Relaxed surfaces of CaTiO3 (R3c)

Miller indices refer to the conventional cell with roughly a = 5.4 Å, c = 13.3 Å. A slab's termination, or an adsorbate's site, needn't be the most stable one. Unless it was free, the lattice is the bulk crystal's, which may come from another functional.

A (11-20) slab (8 Ca, 24 O and 8 Ti atoms), relaxed in r2SCAN with the first 16 atoms held:
40
Lattice="5.4435 0 0 0.0434 7.6828 0 0 0 25.5082" pbc="T T F"
O 5.474 5.778 11.018
Ti 0.151 0.106 11.399
Ca 2.977 2.093 11.399
Ti 0.173 3.948 11.399
Ca 2.999 5.934 11.399
O 5.452 1.937 11.779
O 3.925 4.109 12.551
O 1.604 7.411 12.576
O 4.326 7.411 12.932
O 1.203 4.109 12.957
O 2.73 1.937 13.729
Ti 2.873 0.106 14.11
Ca 0.256 2.093 14.11
Ti 2.895 3.948 14.11
Ca 0.277 5.934 14.11
O 2.752 5.778 14.49
O 4.548 0.052 7.762
O 1.159 4.028 7.771
O 2.702 1.961 8.42
Ca 0.201 1.989 8.544
Ti 3.084 0.118 8.742
Ca 0.089 5.83 8.72
Ti 2.621 3.889 8.76
O 2.945 5.819 8.833
O 1.142 0.197 9.796
O 4.478 3.608 9.754
O 3.862 0.251 10.369
O 1.786 3.752 10.385
O 1.14 0.251 15.139
O 4.507 3.752 15.123
O 3.864 0.197 15.712
O 1.756 3.608 15.754
Ti 5.343 3.889 16.748
O 0.223 5.819 16.675
Ti 0.362 0.118 16.766
Ca 2.81 5.83 16.788
Ca 2.923 1.989 16.964
O 5.424 1.961 17.088
O 1.826 0.052 17.746
O 3.881 4.028 17.737

A (11-20) slab (8 Ca, 24 O and 8 Ti atoms), relaxed in r2SCAN with the first 16 atoms held:
40
Lattice="5.4435 0 0 0.0434 7.6828 0 0 0 26.2695" pbc="T T F"
O 5.474 5.778 11.399
Ti 0.151 0.106 11.779
Ca 2.977 2.093 11.779
Ti 0.173 3.948 11.779
Ca 2.999 5.934 11.779
O 5.452 1.937 12.16
O 3.925 4.109 12.932
O 1.604 7.411 12.957
O 1.203 4.109 13.338
O 4.326 7.411 13.312
O 2.73 1.937 14.11
Ti 2.873 0.106 14.49
Ca 0.256 2.093 14.49
Ti 2.895 3.948 14.49
Ca 0.277 5.934 14.49
O 2.752 5.778 14.871
O 4.692 4.011 8.02
O 4.614 0.051 8.185
O 2.628 2 8.607
Ca 0.309 2.057 9.037
Ti 3.223 3.85 8.957
Ti 3.106 0.125 9.052
O 2.719 5.816 9.058
Ca 0.343 5.88 9.1
O 1.167 0.231 10.207
O 4.165 3.494 10.437
O 1.445 3.686 10.444
O 3.845 0.243 10.705
O 1.123 0.243 15.565
O 1.444 3.494 15.832
O 4.166 3.686 15.825
O 3.889 0.231 16.062
Ti 0.384 0.125 17.218
Ca 3.031 2.057 17.233
O 5.441 5.816 17.211
Ca 3.065 5.88 17.17
Ti 0.501 3.85 17.312
O 5.349 2 17.663
O 1.893 0.051 18.085
O 1.971 4.011 18.25

A (02-21) slab (10 Ca, 30 O and 10 Ti atoms), relaxed in r2SCAN with the first 20 atoms held:
50
Lattice="5.4217 0 0 -2.7109 9.0434 0 0 0 26.3143" pbc="T T F"
O 1.558 2.835 10.978
Ti 0 1.833 11.27
O 3.889 0.485 11.485
O 3.092 4.946 11.831
Ca 0 5.236 11.868
O 1.152 0.371 12.135
Ti 0 8.413 12.426
O 1.533 7.064 12.641
O -0.381 2.482 12.988
Ca 2.711 2.772 13.024
O -1.152 6.95 13.291
Ti 2.711 5.949 13.582
O 1.178 4.6 13.797
O 3.092 0.018 14.144
Ca 0 0.308 14.18
O 3.863 4.486 14.447
Ti 0 3.485 14.738
O 1.533 2.136 14.953
O 2.33 6.597 15.3
Ca 0 6.887 15.336
O -0.383 1.378 7.109
O -1.182 7.854 7.936
Ti -2.667 8.997 8.001
Ca 0.016 3.248 8.313
O 2.289 3.213 8.506
O 1.328 8.086 8.713
O -1.218 5.255 9.042
Ti -0.113 6.779 9.036
Ca 2.759 1.157 9.52
O 0.482 0.776 9.58
O 1.356 5.574 9.737
Ti 2.726 4.282 9.883
O 4.27 2.89 10.302
O -0.488 7.375 10.691
Ca 2.613 7.609 10.73
O 4.306 2.072 15.689
Ti 2.703 1.051 15.911
O -1.534 8.703 16.163
Ca 2.757 4.515 16.449
O 0.454 4.26 16.454
O 1.069 8.527 16.708
Ti 2.648 7.669 17.199
O -1.173 6.337 17.477
O 2.381 1.639 17.634
Ca 0.044 1.877 17.739
Ti 0.114 5.142 18.051
O 1.644 6.137 18.122
Ca -0.22 8.578 18.519
O -2.488 8.713 18.653
O -0.318 3.748 18.993

A (01-15) slab (10 Ca, 30 O and 10 Ti atoms), relaxed in r2SCAN with the first 18 atoms held:
50
Lattice="5.4217 0 0 2.7109 9.0041 0 0 0 26.4796" pbc="T T F"
Ca 2.711 7.566 11.088
Ti 2.711 4.238 11.569
O 6.955 5.674 11.829
O 0.381 0.866 12.003
Ca 2.711 1.023 12.249
O 4.269 5.101 12.155
Ti 5.422 6.699 12.73
O 6.6 8.136 12.99
O 2.33 3.328 13.164
O 3.863 7.562 13.316
Ca 5.422 3.485 13.41
Ti 5.422 0.157 13.891
O 4.244 1.593 14.151
O 5.802 5.789 14.325
O 1.558 1.02 14.477
Ca 2.711 5.946 14.571
Ti 2.711 2.619 15.052
O 3.889 4.055 15.312
O 2.792 4.534 7.036
Ca 0.225 0.39 7.648
O 3.967 7.352 7.956
Ti 2.801 5.906 8.071
O 2.26 0.724 8.372
O 6.529 6.596 8.436
O 5.168 2.353 8.555
Ca 2.89 2.87 8.617
Ti 5.552 8.115 9.023
O 4.545 0.003 9.609
O 3.185 5.061 9.657
Ca 5.478 5.052 10.025
Ti 5.341 1.817 10.355
O 1.281 3.151 10.573
O 5.02 7.544 10.647
O 3.869 2.651 10.926
O 7.738 8.297 15.414
O 1.125 3.436 15.537
Ca 5.432 8.203 15.757
Ti 5.411 4.98 16.401
O 4.202 6.44 16.473
O 3.083 1.747 16.678
Ca 5.414 1.697 16.734
O 6.989 5.928 16.809
Ti 2.765 7.3 17.638
O 3.986 8.952 17.609
O 5.08 3.908 17.761
O 6.83 8.652 18.061
Ti 2.727 0.801 18.311
Ca 2.838 4.227 18.393
O 3.054 6.392 19.025
O 2.538 2.195 19.315

A (10-14) slab (16 Ca, 48 O and 16 Ti atoms), relaxed in r2SCAN with the first 32 atoms held:
80
Lattice="9.4033 0 0 3.1512 8.8596 0 0 0 25.9068" pbc="T T F"
Ti 4.777 0.053 11.643
Ca 1.698 1.199 11.55
Ti 7.915 2.268 11.643
Ca 4.837 3.413 11.55
Ti 1.651 4.483 11.643
Ca 7.976 5.628 11.55
Ti 4.789 6.698 11.643
Ca 11.114 7.843 11.55
O 6.491 0.797 11.796
O 9.191 3.634 11.796
O 3.365 5.227 11.796
O 6.065 8.064 11.796
O 2.22 3.008 12.953
O 6.717 3.298 12.953
O 8.497 7.438 12.953
O 3.591 7.728 12.953
O 4.237 1.082 13.336
O 8.704 1.414 13.336
O 10.514 5.512 13.336
O 5.578 5.844 13.336
Ca 6.387 1.19 14.272
Ca 9.526 3.405 14.272
Ca 3.261 5.619 14.272
Ca 6.4 7.834 14.272
Ti 0.062 0.044 14.365
Ti 3.201 2.259 14.365
Ti 6.34 4.474 14.365
Ti 9.478 6.689 14.365
O 1.777 0.788 14.518
O 4.477 3.625 14.518
O 8.054 5.218 14.518
O 10.754 8.055 14.518
O 8.795 7.698 7.555
O 6.832 3.392 7.664
Ca 6.528 1.023 7.817
O 8.847 1.355 7.891
O 4.243 1.204 7.953
O 10.488 5.32 8.001
O 5.33 5.982 8.038
Ca 9.041 3.583 8.408
Ca 6.688 7.792 8.446
Ti 6.18 4.59 8.793
Ti 9.541 6.647 8.754
Ca 3.165 5.629 8.915
Ti 9.431 0.235 9.092
O 1.879 0.749 9.136
Ti 3.355 2.112 9.117
O 7.949 5.476 9.133
O 11.063 7.938 9.058
O 4.383 3.685 9.212
O 1.945 3.338 10.242
O 7.007 3.03 10.344
O 3.856 7.425 10.283
O 8.329 7.839 10.304
O 9.012 1.027 10.731
O 3.941 1.498 10.785
O 5.808 5.459 10.795
O 10.291 5.892 10.771
O 2.08 3.517 15.748
O 3.8 7.424 15.727
O 8.313 7.895 15.702
O 6.688 2.862 15.767
O 5.765 5.513 16.211
O 8.867 1.25 16.375
O 3.817 1.46 16.449
O 10.054 5.906 16.68
Ca 4.756 3.605 16.852
Ca 11.221 7.922 17.02
Ti 4.661 0.008 17.093
Ca 7.793 5.609 17.06
Ti 7.472 2.145 17.217
Ti 1.791 4.528 17.233
Ti 4.637 6.848 17.244
Ca 1.537 1.295 17.253
O 3.451 5.351 17.628
O 6.345 0.656 17.733
O 6.527 7.714 17.715
O 7.479 3.605 18.161
O 3.838 8.117 18.194
O 1.344 3.275 18.334

A (10-14) slab (24 Ca, 72 O and 24 Ti atoms), relaxed in r2SCAN with the first 48 atoms held:
120
Lattice="9.4033 0 0 0.0251 13.2894 0 0 0 25.9068" pbc="T T F"
Ti 4.777 0.053 11.643
Ca 1.698 1.199 11.55
Ti 7.915 2.268 11.643
Ca 4.837 3.413 11.55
Ti 1.651 4.483 11.643
Ca 7.976 5.628 11.55
Ti 4.789 6.698 11.643
Ca 1.711 7.843 11.55
Ti 7.928 8.912 11.643
Ca 4.85 10.058 11.55
Ti 1.663 11.127 11.643
Ca 7.988 12.273 11.55
O 6.491 0.797 11.796
O 9.191 3.634 11.796
O 3.365 5.227 11.796
O 6.065 8.064 11.796
O 0.239 9.657 11.796
O 2.939 12.493 11.796
O 2.22 3.008 12.953
O 6.717 3.298 12.953
O 8.497 7.438 12.953
O 3.591 7.728 12.953
O 5.371 11.868 12.953
O 0.465 12.158 12.953
O 4.237 1.082 13.336
O 8.704 1.414 13.336
O 1.11 5.512 13.336
O 5.578 5.844 13.336
O 7.388 9.942 13.336
O 2.452 10.274 13.336
Ca 6.387 1.19 14.272
Ca 0.123 3.405 14.272
Ca 3.261 5.619 14.272
Ca 6.4 7.834 14.272
Ca 0.135 10.049 14.272
Ca 3.274 12.264 14.272
Ti 0.062 0.044 14.365
Ti 3.201 2.259 14.365
Ti 6.34 4.474 14.365
Ti 0.075 6.689 14.365
Ti 3.214 8.904 14.365
Ti 6.352 11.118 14.365
O 1.777 0.788 14.518
O 4.477 3.625 14.518
O 8.054 5.218 14.518
O 1.351 8.055 14.518
O 4.928 9.648 14.518
O 7.628 12.485 14.518
O 6.933 3.534 7.614
O 8.787 7.629 7.57
O 8.78 1.363 7.924
O 7.417 10.072 7.94
O 1.128 5.286 7.982
O 5.339 6.022 8.032
O 2.394 10.308 8.007
O 4.245 0.923 8.093
Ca 0.196 9.594 8.328
Ca 6.478 1.491 8.379
Ca 6.687 7.819 8.442
Ca 9.122 3.571 8.466
Ti 6.224 4.67 8.78
Ti 0.158 6.569 8.761
Ca 3.153 12.262 8.937
Ca 3.177 5.572 9
O 1.663 7.925 9.045
O 4.971 9.75 8.993
Ti 9.353 0.227 9.094
O 1.778 0.813 9.099
Ti 3.349 2.086 9.083
O 4.465 3.569 9.063
Ti 3.165 9.095 9.055
Ti 6.523 11.007 9.083
O 7.627 12.569 9.11
O 7.986 5.47 9.171
O 0.798 11.79 10.129
O 7.012 2.919 10.236
O 2.001 3.346 10.18
O 3.89 7.475 10.238
O 8.358 7.936 10.214
O 5.089 12.214 10.21
O 9.007 0.985 10.732
O 3.934 1.471 10.735
O 5.785 5.424 10.738
O 0.902 5.885 10.707
O 2.771 9.941 10.672
O 7.085 10.379 10.719
O 7.057 2.973 15.584
O 1.955 3.421 15.622
O 4.04 7.388 15.574
O 8.296 7.854 15.59
O 0.664 11.805 15.623
O 5.227 12.329 15.568
O 8.96 1.033 16.207
O 3.907 1.432 16.19
O 2.657 9.84 16.154
O 7.041 10.277 16.236
O 5.821 5.294 16.326
O 0.716 5.946 16.304
Ca 7.934 5.695 16.883
Ti 7.875 2.252 16.976
Ca 4.518 3.422 16.971
Ca 1.847 7.859 16.963
Ti 7.902 8.884 17
Ca 1.762 1.036 17.105
Ti 4.617 6.715 17.15
Ca 4.726 10.019 17.132
Ti 1.406 11.191 17.149
Ti 4.785 13.113 17.127
Ti 1.577 4.272 17.168
Ca 7.82 12.362 17.178
O 3.236 5.418 17.305
O 3.049 12.323 17.276
O 6.466 1.214 17.549
O 9.007 3.669 17.521
O 0.201 9.511 17.504
O 6.662 7.711 17.654
O 3.922 8.025 18.117
O 5.679 11.962 18.129
O 2.339 3.035 18.17
O 0.504 12.297 18.175
